Relaxed structures: GaSe on WSi2N4

In the stack, the two sheets are strained by up to about 3% to share a cell.

The stack (Ga8N28Se8Si14W7), relaxed in r2SCAN+rVV10:
65
Lattice="7.5813 0 0 3.7907 6.5656 0 0 0 29.1533" pbc="T T F"
N 1.624 0.312 6.986
N 6.499 1.25 6.986
N 3.791 2.188 6.985
N 8.665 3.126 6.985
N 5.957 4.064 6.985
N 3.25 5.002 6.986
N 8.123 5.94 6.985
Si 3.25 0.625 7.489
Si 8.123 1.563 7.49
Si 5.416 2.501 7.489
Si 2.708 3.439 7.489
Si 7.582 4.377 7.49
Si 4.874 5.315 7.49
Si 9.748 6.253 7.49
N 3.25 0.625 9.22
N 8.123 1.562 9.221
N 5.416 2.501 9.22
N 2.708 3.439 9.22
N 7.582 4.377 9.22
N 4.874 5.315 9.221
N 9.748 6.253 9.221
W 0 0 10.486
W 4.874 0.938 10.485
W 2.167 1.875 10.485
W 7.041 2.814 10.485
W 4.332 3.751 10.485
W 9.206 4.69 10.485
W 6.499 5.627 10.485
N 3.249 0.623 11.748
N 8.122 1.563 11.75
N 5.417 2.501 11.749
N 2.707 3.44 11.747
N 7.581 4.377 11.75
N 4.875 5.315 11.749
N 9.748 6.253 11.751
Si 3.249 0.624 13.479
Si 8.123 1.564 13.482
Si 5.416 2.501 13.48
Si 2.708 3.439 13.477
Si 7.582 4.377 13.481
Si 4.875 5.315 13.481
Si 9.748 6.252 13.483
N 1.624 0.314 13.983
N 6.498 1.25 13.986
N 3.79 2.187 13.972
N 8.667 3.128 13.981
N 5.957 4.062 13.985
N 3.252 5.001 13.982
N 8.122 5.941 13.986
Se 4.103 2.361 17.412
Se 7.889 2.357 17.407
Se 5.996 5.641 17.406
Se 9.784 5.644 17.406
Ga 0.308 0.171 18.555
Ga 4.099 0.171 18.556
Ga 2.203 3.454 18.555
Ga 5.995 3.455 18.556
Ga 0.309 0.171 20.992
Ga 4.099 0.171 20.992
Ga 2.204 3.454 20.992
Ga 5.996 3.454 20.992
Se 4.1 2.359 22.139
Se 7.891 2.359 22.139
Se 5.995 5.642 22.14
Se 9.786 5.642 22.139
